Relaxed point defects in KPCu2S4 (P3221)

Each is one defect in a periodic cell, named by the atoms that it adds and removes. Nearby atoms may have rearranged, and its site needn't be the most stable one. Unless it was free, the lattice is the bulk crystal's, which may come from another functional.

One S vacancy (Cu18K9P9S35, charge +2), relaxed in r2SCAN:
71
Lattice="9.0497 5.2249 0 0 10.4497 0 0 0 15.104" pbc="T T T"
P 2.155 3.765 0.019
P 5.14 8.962 0.023
S 4.199 3.989 0.088
S 1.193 9.203 0.08
S 7.195 9.204 0.186
Cu 2.218 7.418 1.189
Cu 8.255 7.399 1.199
Cu 5.227 12.635 1.178
S 1.411 2.717 1.633
S 7.455 13.125 1.573
S 4.406 7.938 1.651
K 5.702 5.219 2.494
K 2.654 10.444 2.516
K 8.756 10.416 2.598
S 1.382 7.725 3.406
S 7.422 7.741 3.402
S 4.418 12.957 3.385
Cu 8.203 13.494 3.819
Cu 2.209 3.068 3.864
Cu 5.196 8.29 3.862
S 1.186 1.248 4.9
S 4.213 6.452 4.887
S 7.215 11.701 4.91
P 2.174 6.723 5.018
P 8.187 6.726 5.018
P 5.16 11.948 5.019
S 7.392 4.83 5.127
S 1.396 4.813 5.203
S 4.36 10.05 5.152
Cu 8.324 10.069 6.123
Cu 5.334 4.874 6.192
Cu 2.259 10.08 6.175
S 4.681 13.139 6.636
S 1.707 7.88 6.657
S 7.695 7.896 6.661
K 4.709 8.146 7.548
K 7.759 13.422 7.501
K 1.643 2.875 7.555
S 6.018 5.42 8.433
S 2.941 10.586 8.426
S 8.984 10.589 8.393
Cu 1.553 6.976 8.829
Cu 4.476 12.239 8.796
Cu 7.571 7.08 8.914
S 3.518 3.6 9.861
S 0.494 8.735 9.959
S 6.547 8.804 10.041
P 7.671 10.555 9.969
S 6.415 12.165 10.04
P 4.784 5.236 10.064
P 1.708 10.401 10.084
S 0.464 1.593 10.244
S 3.478 6.837 10.198
Cu 4.568 8.623 11.203
Cu 7.557 13.881 11.181
Cu 1.952 3 11.303
S 6.012 5.082 11.702
S 2.971 10.26 11.703
K 1.656 7.387 12.578
K 7.723 7.652 12.628
K 4.765 12.711 12.599
S 7.723 12.998 13.424
S 1.598 2.6 13.474
S 4.667 7.798 13.474
Cu 5.302 5.626 13.922
Cu 2.269 10.853 13.915
Cu 8.13 11.087 14.568
S 7.399 5.632 14.96
S 1.345 5.659 15.034
S 4.348 10.856 14.996
P 8.207 14.197 15.06

One S vacancy (Cu18K9P9S35, charge -2), loosely relaxed in r2SCAN:
71
Lattice="9.0497 5.2249 0 0 10.4497 0 0 0 15.104" pbc="T T T"
P 2.214 3.787 0.022
S 4.255 3.991 0.036
P 5.128 8.996 0.07
S 1.143 9.264 0.082
S 7.15 9.248 0.359
Cu 5.289 12.655 1.133
Cu 2.156 7.509 1.182
Cu 8.277 7.452 1.305
S 1.436 2.761 1.646
S 7.455 13.208 1.576
S 4.349 7.969 1.69
K 5.714 5.247 2.476
K 2.6 10.474 2.504
K 8.756 10.494 2.59
S 4.403 12.954 3.346
S 1.36 7.758 3.427
S 7.414 7.794 3.462
Cu 8.154 13.538 3.782
Cu 2.214 3.093 3.851
Cu 5.176 8.316 3.878
S 1.174 1.271 4.916
S 4.212 6.464 4.902
S 7.188 11.707 4.895
P 2.162 6.734 5.029
P 5.145 11.977 4.993
S 1.378 4.826 5.145
S 7.383 4.846 5.141
P 8.173 6.757 5.064
S 4.335 10.076 5.152
Cu 5.334 4.875 6.217
Cu 2.24 10.071 6.166
Cu 8.342 10.126 6.208
S 4.635 2.699 6.601
S 1.714 7.87 6.678
S 7.71 7.898 6.701
K 7.763 13.374 7.496
K 1.638 2.943 7.596
K 4.69 8.17 7.59
S 2.86 10.614 8.396
S 9.019 10.597 8.355
S 6.021 5.411 8.454
Cu 4.504 12.135 8.726
Cu 1.537 6.942 8.929
Cu 7.543 7.085 9.003
S 3.585 3.55 9.866
S 6.433 12.087 9.85
S 0.471 8.743 9.961
S 6.462 8.838 9.953
P 4.817 5.2 10.123
P 1.676 10.397 10.083
P 7.817 10.523 10.171
S 0.434 1.604 10.282
S 3.49 6.795 10.267
Cu 4.563 8.642 11.214
Cu 7.53 13.651 11.226
Cu 2.001 2.982 11.296
S 6.101 5.011 11.74
S 2.964 10.27 11.681
K 4.838 12.635 12.543
K 1.571 7.445 12.603
K 7.707 7.948 12.64
S 7.676 11.918 12.745
S 1.624 2.622 13.478
S 4.661 7.851 13.51
Cu 5.463 5.733 13.909
Cu 2.235 10.852 13.922
Cu 8.284 10.915 14.521
P 8.079 14.269 14.9
S 4.322 10.884 15.029
S 1.418 5.677 15.07
S 7.441 5.836 15.072

One S vacancy (Cu18K9P9S35, charge +1, atomic moments summing to 0.8 μB), relaxed in r2SCAN:
71
Lattice="9.0497 5.2249 0 0 10.4497 0 0 0 15.104" pbc="T T T"
P 2.158 3.759 0.007
P 5.133 8.967 0.019
S 4.201 3.988 0.076
S 1.197 9.205 0.074
S 7.191 9.207 0.178
Cu 2.219 7.42 1.186
Cu 8.249 7.4 1.191
Cu 5.232 12.644 1.181
S 1.408 2.717 1.621
S 7.455 13.137 1.58
S 4.404 7.949 1.652
K 5.69 5.221 2.495
K 2.655 10.445 2.513
K 8.751 10.414 2.596
S 1.382 7.725 3.399
S 7.418 7.734 3.396
S 4.409 12.956 3.384
Cu 8.204 13.497 3.824
Cu 2.191 3.055 3.857
Cu 5.196 8.285 3.868
S 1.183 1.233 4.897
S 4.207 6.453 4.893
S 7.215 11.691 4.9
P 2.165 6.72 5.021
P 8.187 6.725 5.018
P 5.162 11.946 5.014
S 7.388 4.825 5.13
S 4.362 10.049 5.147
S 1.385 4.812 5.181
Cu 5.328 4.864 6.193
Cu 2.273 10.073 6.178
Cu 8.334 10.09 6.179
S 4.676 13.125 6.633
S 1.696 7.876 6.657
S 7.705 7.894 6.656
K 7.737 13.375 7.513
K 1.649 2.883 7.556
K 4.709 8.151 7.554
S 6.02 5.413 8.428
S 2.936 10.598 8.425
S 9.001 10.583 8.435
Cu 4.509 12.229 8.814
Cu 1.543 6.976 8.852
Cu 7.556 7.088 8.913
S 3.528 3.599 9.854
S 0.487 8.748 9.958
S 6.528 8.82 10.005
P 4.782 5.238 10.06
P 1.709 10.405 10.08
P 7.755 10.533 10.104
S 6.44 12.139 10.076
S 0.455 1.594 10.237
S 3.484 6.84 10.192
Cu 4.568 8.632 11.201
Cu 7.538 13.877 11.166
Cu 1.946 3.008 11.28
S 6.011 5.092 11.702
S 2.971 10.262 11.702
K 1.642 7.383 12.555
K 7.708 7.675 12.598
K 4.764 12.71 12.582
S 7.719 13.004 13.428
S 1.597 2.603 13.457
S 4.659 7.807 13.478
Cu 5.31 5.637 13.92
Cu 2.274 10.859 13.909
Cu 8.146 11.08 14.556
S 7.404 5.635 14.955
S 1.354 5.656 15.028
S 4.349 10.867 14.996
P 8.21 14.197 15.059

One S vacancy (Cu18K9P9S35, charge -1, atomic moments summing to 0.7 μB), loosely relaxed in r2SCAN:
71
Lattice="9.0497 5.2249 0 0 10.4497 0 0 0 15.104" pbc="T T T"
P 2.208 3.771 0.024
S 4.248 3.983 0.051
P 5.132 8.983 0.063
S 1.152 9.239 0.067
S 7.169 9.209 0.327
Cu 5.276 12.644 1.147
Cu 2.169 7.501 1.182
Cu 8.258 7.396 1.282
S 1.421 2.754 1.646
S 7.459 13.152 1.569
S 4.362 7.963 1.683
K 5.708 5.231 2.487
K 2.606 10.469 2.504
K 8.755 10.467 2.596
S 4.398 12.95 3.347
S 1.369 7.749 3.428
S 7.408 7.782 3.456
Cu 8.168 13.52 3.788
Cu 2.198 3.083 3.873
Cu 5.174 8.317 3.882
S 1.169 1.261 4.916
S 4.206 6.465 4.899
S 7.197 11.699 4.913
P 2.16 6.731 5.039
P 5.15 11.976 4.993
S 7.386 4.843 5.136
P 8.172 6.753 5.06
S 1.363 4.829 5.182
S 4.337 10.079 5.153
Cu 5.336 4.882 6.2
Cu 2.24 10.066 6.159
Cu 8.348 10.126 6.283
S 4.619 2.718 6.58
S 1.711 7.868 6.687
S 7.703 7.902 6.702
K 7.764 13.387 7.491
K 1.615 2.928 7.594
K 4.701 8.189 7.592
S 6.022 5.426 8.446
S 2.859 10.609 8.393
S 9.009 10.597 8.502
Cu 4.436 12.188 8.686
Cu 1.548 6.965 8.94
Cu 7.548 7.1 8.993
S 6.348 12.135 9.837
S 3.555 3.59 9.851
S 0.481 8.757 9.964
S 6.492 8.855 10.013
P 4.809 5.22 10.104
P 1.685 10.411 10.082
S 3.515 6.832 10.248
P 7.709 10.6 10.203
S 0.447 1.615 10.279
Cu 7.495 13.734 11.141
Cu 4.572 8.665 11.233
Cu 2.014 2.987 11.306
S 6.077 5.039 11.735
S 2.975 10.297 11.684
K 1.685 7.476 12.602
K 7.714 7.795 12.646
K 4.856 12.659 12.563
S 7.814 12.053 12.703
S 1.622 2.617 13.477
S 4.68 7.847 13.502
Cu 5.416 5.712 13.92
Cu 2.242 10.855 13.921
Cu 8.278 10.86 14.44
P 8.109 14.202 14.926
S 7.424 5.747 15.036
S 4.334 10.874 15.014
S 1.423 5.666 15.055

One K vacancy (Cu18K8P9S36, charge -1), relaxed in r2SCAN:
71
Lattice="9.0497 5.2249 0 0 10.4497 0 0 0 15.104" pbc="T T T"
P 2.15 3.738 0.006
P 5.163 8.988 0.021
P 8.215 14.215 0.03
S 4.2 3.992 0.104
S 7.22 9.235 0.112
S 1.184 9.302 0.223
Cu 8.261 7.436 1.174
Cu 5.209 12.625 1.19
Cu 2.218 7.537 1.26
S 1.435 2.655 1.598
S 4.429 7.953 1.634
S 7.424 13.176 1.636
K 5.68 5.221 2.51
K 8.74 10.449 2.51
S 7.412 7.725 3.391
S 1.406 7.798 3.439
S 4.408 12.944 3.391
Cu 2.183 2.953 3.807
Cu 5.172 8.295 3.829
Cu 8.211 13.493 3.863
S 1.175 1.133 4.774
S 4.196 6.449 4.898
S 7.214 11.654 4.891
P 2.146 6.713 5.011
P 8.207 6.689 4.989
P 5.153 11.917 4.995
S 1.363 4.793 5.11
S 7.36 4.806 5.147
S 4.344 10.035 5.114
Cu 2.27 10.047 6.127
Cu 5.288 4.836 6.187
Cu 8.339 10.045 6.159
S 7.746 7.844 6.651
S 1.685 7.85 6.681
S 4.7 13.082 6.656
K 1.691 2.88 7.496
K 4.717 8.148 7.52
K 7.72 13.356 7.534
S 5.974 5.389 8.429
S 2.951 10.599 8.411
S 8.999 10.597 8.424
Cu 1.534 7.009 8.906
Cu 7.567 7.016 8.895
Cu 4.546 12.233 8.887
S 3.497 3.57 9.943
S 0.485 8.793 9.966
S 6.516 8.797 9.958
P 4.738 5.219 10.071
P 1.73 10.442 10.067
P 7.765 10.443 10.069
S 0.471 1.63 10.185
S 3.484 6.857 10.205
S 6.505 12.08 10.188
Cu 1.555 3.412 11.239
Cu 4.569 8.634 11.265
Cu 7.59 13.853 11.262
S 6.003 5.061 11.69
S 2.981 10.298 11.7
S 9.028 10.302 11.692
K 7.719 7.538 12.592
K 1.69 7.569 12.64
K 4.712 12.749 12.6
S 1.666 2.586 13.45
S 4.684 7.807 13.477
S 7.726 13.042 13.486
Cu 5.296 5.62 13.926
Cu 8.344 10.857 13.939
Cu 2.284 10.857 13.962
S 7.375 5.646 14.986
S 1.371 5.651 15.019
S 4.352 10.863 15.013

One Cu vacancy (Cu17K9P9S36, charge -1), relaxed in r2SCAN:
71
Lattice="9.0497 5.2249 0 0 10.4497 0 0 0 15.104" pbc="T T T"
P 2.133 3.709 0.023
S 4.184 4.002 0.135
S 1.185 9.205 0.096
S 7.217 9.21 0.124
Cu 2.202 7.396 1.179
Cu 8.256 7.407 1.186
Cu 5.225 12.641 1.169
S 4.404 7.959 1.629
S 7.431 13.186 1.637
S 1.394 2.751 1.71
K 5.69 5.229 2.513
K 2.659 10.455 2.504
K 8.695 10.452 2.528
S 1.388 7.728 3.414
S 7.415 7.73 3.405
S 4.412 12.953 3.399
Cu 2.191 3.053 3.899
Cu 5.188 8.275 3.855
Cu 8.213 13.503 3.862
S 1.186 1.221 4.922
S 4.197 6.445 4.901
S 7.22 11.673 4.911
P 2.152 6.718 5.043
P 8.191 6.731 5.036
P 5.174 11.948 5.026
S 7.392 4.823 5.146
S 4.364 10.047 5.135
S 1.355 4.818 5.172
Cu 5.328 4.856 6.21
Cu 2.306 10.076 6.225
Cu 8.347 10.094 6.246
S 1.686 7.873 6.676
S 7.723 7.894 6.663
S 4.688 13.106 6.655
K 4.715 8.146 7.543
K 1.681 2.921 7.596
K 7.719 13.356 7.563
S 6.051 5.422 8.403
S 2.971 10.596 8.435
S 8.992 10.608 8.474
Cu 1.562 6.97 8.924
Cu 7.627 7.006 8.935
Cu 4.563 12.243 8.862
S 3.559 3.594 9.881
S 6.51 8.802 9.939
P 4.78 5.186 10.015
S 0.502 8.752 9.95
P 1.688 10.448 10.067
P 7.74 10.457 10.132
S 0.493 1.623 10.176
S 3.528 6.842 10.168
S 6.464 12.085 10.178
Cu 4.56 8.65 11.202
Cu 7.582 13.855 11.203
S 6.038 5.084 11.663
S 2.966 10.283 11.694
S 8.952 10.298 11.729
K 4.609 12.826 12.534
K 1.694 7.479 12.571
K 7.775 7.548 12.557
S 1.651 2.588 13.52
S 4.694 7.803 13.454
S 7.669 13.031 13.467
Cu 5.325 5.619 13.902
Cu 8.286 10.845 13.908
Cu 2.295 10.867 13.922
S 1.328 5.621 15.015
S 7.396 5.642 14.986
S 4.386 10.866 14.966
P 5.177 8.963 15.092
P 8.189 14.187 15.091

One P vacancy (Cu18K9P8S36, charge -5), loosely relaxed in r2SCAN:
71
Lattice="9.0497 5.2249 0 0 10.4497 0 0 0 15.104" pbc="T T T"
P 8.207 14.156 0.031
S 4.225 3.973 0.119
S 1.183 9.231 0.146
S 7.272 9.194 0.089
Cu 8.291 7.369 1.119
Cu 2.217 7.399 1.153
Cu 5.263 12.609 1.225
S 4.419 7.927 1.648
S 1.41 2.759 1.662
S 7.438 13.189 1.709
K 5.683 5.223 2.509
K 2.678 10.45 2.507
K 8.714 10.447 2.513
S 7.437 7.702 3.29
S 4.401 2.541 3.378
S 1.414 7.695 3.353
Cu 5.254 8.299 3.801
Cu 2.176 3.071 3.884
Cu 8.28 13.547 3.886
S 1.194 1.209 4.851
S 4.225 6.481 4.877
S 7.276 11.728 4.916
P 2.169 6.755 5.048
P 8.209 6.757 4.967
S 4.449 10.077 5.011
P 5.216 12 5.016
S 7.397 4.846 5.116
S 1.387 4.812 5.176
Cu 5.35 4.875 6.215
Cu 8.358 10.09 6.217
Cu 2.484 10.182 6.227
S 7.692 7.902 6.547
S 1.714 7.931 6.6
S 4.735 13.145 6.621
K 4.684 8.2 7.574
K 1.594 2.673 7.654
K 7.774 13.438 7.665
S 3.033 10.536 8.314
S 5.944 5.473 8.439
S 8.93 10.557 8.443
Cu 4.432 12.042 9.036
Cu 7.563 6.867 9.281
Cu 1.302 6.896 9.391
S 3.459 3.546 9.937
S 0.399 8.776 10.022
S 6.421 8.771 9.989
P 4.666 5.219 10.08
P 7.623 10.422 10.075
S 0.461 1.602 10.222
S 3.42 6.868 10.224
S 6.378 12.043 10.169
Cu 1.366 3.465 10.917
Cu 4.476 8.852 11.11
Cu 7.573 13.812 11.115
S 5.977 4.996 11.691
S 8.965 10.333 11.687
S 3.06 10.374 11.786
K 7.771 7.475 12.516
K 1.648 7.781 12.526
K 4.681 12.715 12.566
S 1.693 2.577 13.485
S 4.729 7.781 13.488
S 7.671 13.029 13.514
Cu 2.487 10.852 13.844
Cu 5.333 5.601 13.869
Cu 8.38 10.863 13.867
S 7.388 5.607 15.004
S 1.397 5.658 14.962
P 2.17 3.721 15.074
P 5.214 8.924 15.098
S 4.439 10.84 15.102

One P vacancy (Cu18K9P8S36, charge -4, atomic moments summing to 0.8 μB), relaxed in r2SCAN:
71
Lattice="9.0497 5.2249 0 0 10.4497 0 0 0 15.104" pbc="T T T"
P 8.2 14.146 0.035
S 4.218 3.945 0.105
S 1.177 9.218 0.148
S 7.265 9.176 0.089
Cu 2.222 7.389 1.15
Cu 8.287 7.361 1.132
Cu 5.262 12.592 1.213
S 4.424 7.93 1.643
S 1.412 2.745 1.653
S 7.434 13.186 1.706
K 5.677 5.225 2.505
K 8.71 10.449 2.514
K 2.687 10.451 2.506
S 1.412 7.707 3.344
S 7.44 7.717 3.302
S 4.414 12.988 3.374
Cu 5.261 8.317 3.803
Cu 2.191 3.09 3.871
Cu 8.276 13.556 3.889
S 1.196 1.234 4.84
S 4.225 6.503 4.874
S 7.281 11.738 4.925
P 2.171 6.772 5.032
P 8.214 6.771 4.972
S 4.449 10.085 5.029
P 5.222 12.003 5.015
S 7.398 4.865 5.121
S 1.398 4.829 5.163
Cu 5.338 4.887 6.192
Cu 8.388 10.086 6.214
Cu 2.485 10.201 6.238
S 7.69 7.915 6.562
S 1.719 7.951 6.585
S 4.749 13.158 6.617
K 1.629 2.733 7.605
K 4.668 8.226 7.576
K 7.802 13.501 7.655
S 3.013 10.575 8.334
S 5.906 5.476 8.439
S 8.969 10.611 8.455
Cu 4.494 12.029 9.007
Cu 7.503 6.925 9.201
Cu 1.317 6.957 9.441
S 3.47 3.53 9.923
S 6.42 8.818 9.985
S 0.398 1.607 10.128
P 4.654 5.208 10.087
S 0.389 8.821 10.096
P 7.669 10.44 10.078
S 6.436 12.086 10.168
S 3.44 6.875 10.256
Cu 1.373 3.411 10.91
Cu 4.482 8.827 11.187
Cu 7.576 13.83 11.196
S 5.947 4.995 11.703
S 2.967 10.3 11.745
S 8.992 10.3 11.689
K 7.77 7.441 12.503
K 4.652 12.663 12.531
K 1.658 7.684 12.593
S 1.688 2.543 13.481
S 4.735 7.758 13.49
S 7.652 12.994 13.533
Cu 2.471 10.781 13.829
Cu 5.322 5.58 13.906
Cu 8.366 10.832 13.883
S 1.389 5.63 14.969
S 7.393 5.596 14.996
P 2.166 3.698 15.067
P 5.214 8.916 15.094
S 4.437 10.829 15.067

One interstitial S atom (Cu18K9P9S37, charge -2), loosely relaxed in r2SCAN:
73
Lattice="9.0497 5.2249 0 0 10.4497 0 0 0 15.104" pbc="T T T"
S 7.26 9.205 0.024
Cu 5.841 12.527 0.015
P 8.408 14.488 0.567
Cu 2.311 7.504 1.191
S 1.481 2.814 1.644
Cu 8.436 7.059 1.554
S 4.513 7.98 1.594
S 7.318 13.016 1.604
S 8.978 15.443 2.348
K 2.885 10.541 2.389
K 5.724 5.195 2.487
K 8.736 10.457 2.493
S 1.451 7.709 3.397
S 4.416 2.564 3.499
S 7.393 7.862 3.519
Cu 8.212 13.586 3.751
Cu 2.204 3.054 3.905
Cu 5.17 8.3 3.905
S 4.219 6.429 4.911
S 7.215 11.753 4.93
S 1.152 1.268 4.962
P 2.173 6.689 5.005
P 8.144 6.786 5.11
P 5.159 11.995 5.068
S 1.34 4.81 5.174
S 4.341 10.08 5.176
S 7.321 4.918 5.299
Cu 2.241 10.062 6.166
Cu 8.296 10.154 6.2
Cu 5.252 4.882 6.283
S 1.684 7.856 6.654
S 7.711 7.966 6.741
S 4.696 13.115 6.743
K 1.671 2.911 7.545
K 4.694 8.146 7.527
K 7.722 13.374 7.544
S 5.988 5.401 8.439
S 2.932 10.605 8.407
S 9.012 10.619 8.433
Cu 1.525 7.042 8.893
Cu 7.572 7.029 8.911
Cu 4.528 12.234 8.904
S 3.456 3.616 9.897
S 0.43 8.808 9.94
S 6.494 8.804 9.937
P 4.737 5.237 10.065
P 1.705 10.421 10.054
P 7.753 10.441 10.061
S 6.507 12.085 10.133
S 0.474 1.63 10.185
S 3.488 6.886 10.157
Cu 1.538 3.425 11.244
Cu 4.571 8.629 11.259
Cu 7.513 13.749 11.421
S 5.979 5.043 11.678
S 2.954 10.259 11.67
S 8.97 10.261 11.688
K 4.605 12.757 12.401
K 1.61 7.457 12.478
K 7.72 7.514 12.564
S 4.676 7.745 13.429
S 1.648 2.587 13.466
S 7.571 13.056 13.583
Cu 5.332 5.589 13.896
Cu 2.27 10.873 13.91
Cu 8.259 10.976 14.077
S 4.418 10.834 14.805
S 1.332 9.074 14.933
S 1.412 5.667 14.95
S 7.385 5.713 14.95
P 5.25 8.965 15.01
P 2.226 3.783 15.084
S 4.281 3.96 15.1

One interstitial S atom (Cu18K9P9S37, charge -1, atomic moments summing to 0.8 μB), loosely relaxed in r2SCAN:
73
Lattice="9.0497 5.2249 0 0 10.4497 0 0 0 15.104" pbc="T T T"
S 4.264 3.936 0.007
Cu 5.854 12.502 0.012
S 7.275 9.162 0.083
P 8.377 14.426 0.465
Cu 2.278 7.457 1.192
Cu 8.35 7.125 1.329
S 1.469 2.786 1.646
S 4.479 7.963 1.619
S 7.339 13.005 1.617
S 8.854 15.478 2.285
K 2.833 10.515 2.418
K 5.682 5.206 2.471
K 8.749 10.451 2.519
S 1.445 7.725 3.403
S 4.414 2.563 3.481
S 7.394 7.846 3.512
Cu 8.179 13.725 3.72
Cu 2.214 3.066 3.918
Cu 5.182 8.332 3.905
S 1.169 1.267 4.947
S 4.218 6.458 4.906
S 7.225 11.775 4.922
P 2.172 6.716 5.024
P 8.165 6.788 5.099
P 5.164 12.019 5.062
S 1.355 4.828 5.176
S 4.378 10.098 5.187
S 7.335 4.912 5.303
Cu 2.283 10.084 6.177
Cu 8.318 10.152 6.198
Cu 5.246 4.893 6.275
S 1.683 7.884 6.662
S 7.713 7.957 6.728
S 4.707 13.124 6.744
K 1.674 2.91 7.548
K 4.696 8.15 7.537
K 7.722 13.376 7.577
S 5.995 5.407 8.443
S 2.944 10.606 8.428
S 9.01 10.621 8.444
Cu 1.531 7.038 8.904
Cu 7.578 7.036 8.918
Cu 4.542 12.238 8.913
S 3.462 3.613 9.901
S 6.497 8.813 9.935
S 0.446 8.799 9.969
P 4.741 5.232 10.064
P 1.711 10.425 10.071
P 7.753 10.449 10.073
S 0.479 1.633 10.195
S 3.499 6.88 10.164
S 6.516 12.096 10.174
Cu 1.538 3.43 11.24
Cu 4.573 8.63 11.248
Cu 7.569 13.768 11.433
S 5.989 5.035 11.679
S 2.966 10.255 11.685
S 8.973 10.269 11.707
K 4.6 12.756 12.41
K 1.653 7.431 12.498
K 7.708 7.534 12.535
S 4.687 7.755 13.441
S 1.641 2.567 13.465
S 7.586 13.055 13.637
Cu 5.272 5.586 13.866
Cu 2.294 10.861 13.909
Cu 8.276 10.945 14.056
S 4.434 10.808 14.849
S 7.376 5.669 14.857
S 1.339 9.067 14.949
S 1.409 5.637 14.966
P 2.21 3.747 15.082
P 5.241 8.927 15.052

One interstitial K atom (Cu18K10P9S36, charge +1), loosely relaxed in r2SCAN:
73
Lattice="9.0497 5.2249 0 0 10.4497 0 0 0 15.104" pbc="T T T"
S 4.218 3.952 0.027
S 7.213 9.206 0.085
S 1.161 9.319 0.058
Cu 2.223 7.608 0.987
Cu 8.254 7.426 1.158
Cu 5.254 12.658 1.181
S 1.401 2.722 1.606
S 4.424 7.951 1.631
S 7.473 13.174 1.615
K 3.065 5.228 2.51
K 6.018 5.226 2.519
K 2.671 10.446 2.51
K 8.586 10.449 2.508
S 1.387 7.734 3.431
S 7.453 7.734 3.429
S 4.409 12.949 3.406
Cu 5.218 8.273 3.869
Cu 8.225 13.495 3.9
Cu 2.178 2.846 4.025
S 1.155 1.111 4.947
S 7.212 11.677 4.925
S 4.213 6.491 4.991
P 2.133 6.748 5.102
P 8.174 6.7 5.069
P 5.171 11.935 5.054
S 1.335 4.82 5.156
S 7.373 4.802 5.201
S 4.354 10.042 5.154
Cu 5.299 4.832 6.217
Cu 8.317 10.063 6.218
Cu 2.314 10.04 6.268
S 1.657 7.873 6.729
S 7.706 7.871 6.685
S 4.67 13.095 6.671
K 1.672 2.897 7.557
K 4.705 8.153 7.591
K 7.699 13.348 7.581
S 5.98 5.385 8.431
S 2.978 10.612 8.444
S 9.002 10.599 8.432
Cu 7.571 7.002 8.912
Cu 4.556 12.239 8.912
Cu 1.537 6.989 8.951
S 3.495 3.572 9.937
S 0.481 8.797 9.947
S 6.521 8.793 9.95
P 4.739 5.213 10.068
P 1.72 10.442 10.069
P 7.757 10.44 10.068
S 0.467 1.628 10.194
S 3.485 6.845 10.208
S 6.503 12.073 10.188
Cu 1.545 3.43 11.19
Cu 4.573 8.63 11.214
Cu 7.582 13.863 11.212
S 6.004 5.06 11.687
S 3.003 10.285 11.676
S 9.022 10.299 11.691
K 4.704 12.744 12.543
K 7.701 7.543 12.552
K 1.67 7.552 12.566
S 1.64 2.566 13.405
S 7.692 13.021 13.442
S 4.659 7.796 13.453
Cu 2.323 10.867 13.846
Cu 5.314 5.622 13.887
Cu 8.32 10.842 13.898
S 7.388 5.649 14.943
P 2.145 3.701 15.022
S 1.354 5.626 14.96
S 4.373 10.86 14.983
P 5.174 8.963 15.07
P 8.181 14.198 15.057

One interstitial Cu atom (Cu19K9P9S36, charge +1), relaxed in r2SCAN:
73
Lattice="9.0497 5.2249 0 0 10.4497 0 0 0 15.104" pbc="T T T"
P 8.149 14.115 0.003
S 4.22 4.007 0.093
S 1.165 9.207 0.127
S 7.207 9.234 0.107
Cu 0.696 1.011 0.201
Cu 5.195 12.634 1.197
Cu 2.243 7.433 1.252
Cu 8.104 7.564 1.359
S 1.415 2.721 1.63
S 4.445 7.95 1.647
S 7.39 13.164 1.646
K 5.692 5.233 2.528
K 8.7 10.474 2.526
K 2.738 10.421 2.58
S 1.371 7.744 3.419
S 4.399 12.96 3.419
S 7.391 7.791 3.483
Cu 5.175 8.286 3.924
Cu 8.207 13.502 3.903
Cu 2.205 3.038 3.96
S 1.17 1.204 4.894
S 4.182 6.434 4.898
S 7.206 11.667 4.905
P 2.143 6.71 5.036
P 5.167 11.942 5.05
S 1.324 4.813 5.142
P 8.182 6.707 5.062
S 7.361 4.816 5.15
S 4.362 10.042 5.184
Cu 5.299 4.84 6.205
Cu 2.276 10.057 6.194
Cu 8.314 10.058 6.206
S 1.671 7.859 6.676
S 7.719 7.858 6.7
S 4.689 13.098 6.682
K 1.686 2.914 7.555
K 4.694 8.12 7.561
K 7.718 13.359 7.553
S 5.981 5.372 8.435
S 2.953 10.607 8.404
S 9.005 10.602 8.423
Cu 1.542 6.998 8.909
Cu 7.581 6.987 8.911
Cu 4.553 12.223 8.904
S 6.539 8.788 9.938
S 3.516 3.555 9.969
S 0.495 8.783 9.957
P 1.725 10.438 10.045
P 4.747 5.211 10.078
P 7.77 10.441 10.062
S 0.47 1.615 10.212
S 3.492 6.841 10.212
S 6.507 12.067 10.196
Cu 1.551 3.415 11.188
Cu 4.61 8.626 11.195
Cu 7.585 13.862 11.2
S 3.053 10.285 11.627
S 6.027 5.067 11.7
S 9.042 10.292 11.688
K 1.691 7.549 12.576
K 7.694 7.564 12.566
K 4.736 12.773 12.578
S 1.653 2.587 13.468
S 4.666 7.818 13.46
S 7.703 12.984 13.464
Cu 2.479 10.907 13.718
Cu 5.314 5.65 13.888
Cu 8.351 10.813 13.891
S 7.434 5.63 14.987
S 1.366 5.664 15.011
S 4.367 10.86 14.998
P 2.186 3.791 15.097
P 5.165 8.96 15.102

One interstitial P atom (Cu18K9P10S36, charge +3), relaxed in r2SCAN:
73
Lattice="9.0497 5.2249 0 0 10.4497 0 0 0 15.104" pbc="T T T"
S 7.174 9.232 0.094
S 1.217 9.043 0.153
S 3.934 4.01 0.574
Cu 8.071 7.4 1.175
Cu 2.233 6.992 1.309
Cu 5.19 12.54 1.253
S 1.189 2.51 1.579
S 4.44 7.913 1.639
S 7.408 13.125 1.616
P 3.071 5.047 2.306
K 2.67 10.394 2.529
K 8.595 10.448 2.519
K 6.071 5.239 2.555
S 1.343 7.744 3.443
S 4.439 12.964 3.439
S 7.39 7.807 3.459
Cu 2.151 3.33 3.611
Cu 5.165 8.3 3.91
Cu 8.193 13.506 3.903
S 1.219 1.367 4.838
S 4.187 6.44 4.861
S 7.2 11.689 4.939
P 8.216 6.785 5.045
P 2.122 6.75 5.069
P 5.164 11.946 5.088
S 1.302 4.858 5.205
S 7.489 4.853 5.214
S 4.333 10.056 5.172
Cu 5.313 4.897 6.171
Cu 2.266 10.149 6.197
Cu 8.257 10.09 6.253
S 1.723 7.912 6.69
S 7.737 7.886 6.707
S 4.687 13.137 6.686
K 1.687 2.922 7.581
K 4.73 8.167 7.557
K 7.719 13.38 7.586
S 5.973 5.406 8.391
S 2.972 10.62 8.42
S 9.017 10.628 8.438
Cu 1.556 7.027 8.906
Cu 7.577 7.004 8.911
Cu 4.566 12.219 8.918
S 0.511 8.805 9.938
S 6.528 8.802 9.948
S 3.518 3.573 9.958
P 4.737 5.239 10.036
P 1.733 10.457 10.062
P 7.752 10.455 10.057
S 0.468 1.624 10.194
S 3.505 6.882 10.193
S 6.507 12.089 10.212
Cu 1.555 3.416 11.173
Cu 4.577 8.707 11.191
Cu 7.643 13.87 11.183
S 6.071 5.068 11.612
S 0.009 5.084 11.66
S 2.999 10.322 11.686
K 7.775 7.604 12.549
K 1.687 7.529 12.552
K 4.735 12.799 12.61
S 1.732 2.487 13.427
S 4.642 7.83 13.447
S 7.684 13.022 13.427
Cu 5.652 5.858 13.665
Cu 8.25 10.825 13.796
Cu 2.278 10.713 13.912
S 1.204 5.511 14.894
S 7.484 5.596 14.926
S 4.33 10.859 15.005
P 1.919 3.583 15.1
P 5.148 8.965 15.091
P 8.213 14.105 15.089
